Relaxed crystal structures

Zr2CN (R-3m), relaxed in PBE:
{"group": "R-3m", "cell": {"a": 3.291, "c": 16.127}, "sites": [["Zr", "6c", 0, 0, 0.2509], ["C", "3a", 0, 0, 0], ["N", "3b", 0, 0, 0.5]]}

TiVN2 (R-3m), relaxed in PBE:
{"group": "R-3m", "cell": {"a": 2.967, "c": 14.456}, "sites": [["Ti", "3a", 0, 0, 0], ["V", "3b", 0, 0, 0.5], ["N", "6c", 0, 0, 0.2494]]}

TiVN2 (R-3m), no spin, relaxed in PBE:
{"group": "R-3m", "cell": {"a": 2.963, "c": 14.413}, "sites": [["Ti", "3a", 0, 0, 0], ["V", "3b", 0, 0, 0.5], ["N", "6c", 0, 0, 0.249]]}

CrTiN2 (Imm2), relaxed in PBE:
{"group": "Imm2", "cell": {"a": 2.752, "b": 5.323, "c": 4.832}, "sites": [["Ti", "2a", 0, 0, 0], ["Cr", "2b", 0, 0.5, -0.0127], ["N", "4d", 0, 0.2431, 0.331]]}

VN (P-6m2), relaxed in PBE:
{"group": "P-6m2", "cell": {"a": 2.74, "c": 2.646}, "sites": [["V", "1a", 0, 0, 0], ["N", "1d", "1/3", "2/3", 0.5]]}

CrTiV3N5 (Amm2), relaxed in PBE:
{"group": "Amm2", "cell": {"a": 2.646, "b": 2.759, "c": 23.831}, "sites": [["Ti", "2a", 0, 0, 0], ["Cr", "2a", 0, 0, 0.6027], ["V", "2a", 0, 0, 0.1998], ["V", "2a", 0, 0, 0.7991], ["V", "2a", 0, 0, 0.3982], ["N", "2b", 0.5, 0, 0.0694], ["N", "2b", 0.5, 0, 0.6676], ["N", "2b", 0.5, 0, 0.2658], ["N", "2b", 0.5, 0, 0.865], ["N", "2b", 0.5, 0, 0.4649]]}

CrTiN2 (Pmm2), relaxed in PBE:
{"group": "Pmm2", "cell": {"a": 2.776, "b": 2.654, "c": 4.796}, "sites": [["Ti", "1a", 0, 0, 0], ["Cr", "1c", 0.5, 0, 0.5038], ["N", "1b", 0, 0.5, 0.3408], ["N", "1d", 0.5, 0.5, 0.8237]]}

CrTiV3N5 (Imm2), relaxed in PBE:
{"group": "Imm2", "cell": {"a": 13.75, "b": 5.303, "c": 4.768}, "sites": [["V", "2a", 0, 0, 0], ["V", "2b", 0, 0.5, -0.0071], ["V", "4c", 0.0996, 0, 0.4931], ["Ti", "4c", 0.2002, 0, -0.0018], ["Cr", "4c", 0.301, 0, 0.4958], ["V", "4c", 0.4004, 0, 0.0002], ["N", "4d", 0, 0.2501, 0.3301], ["N", "8e", 0.0991, 0.2561, 0.829], ["N", "8e", 0.1989, 0.2498, 0.3324]]}

V5CN4 (Amm2), relaxed in PBE:
{"group": "Amm2", "cell": {"a": 2.645, "b": 13.799, "c": 4.778}, "sites": [["C", "2a", 0, 0, 0], ["N", "4d", 0, 0.2007, 0.0009], ["N", "4d", 0, 0.3993, -0.0006], ["V", "2b", 0.5, 0, 0.3348], ["V", "4e", 0.5, 0.1998, 0.333], ["V", "4e", 0.5, 0.3991, 0.3336]]}
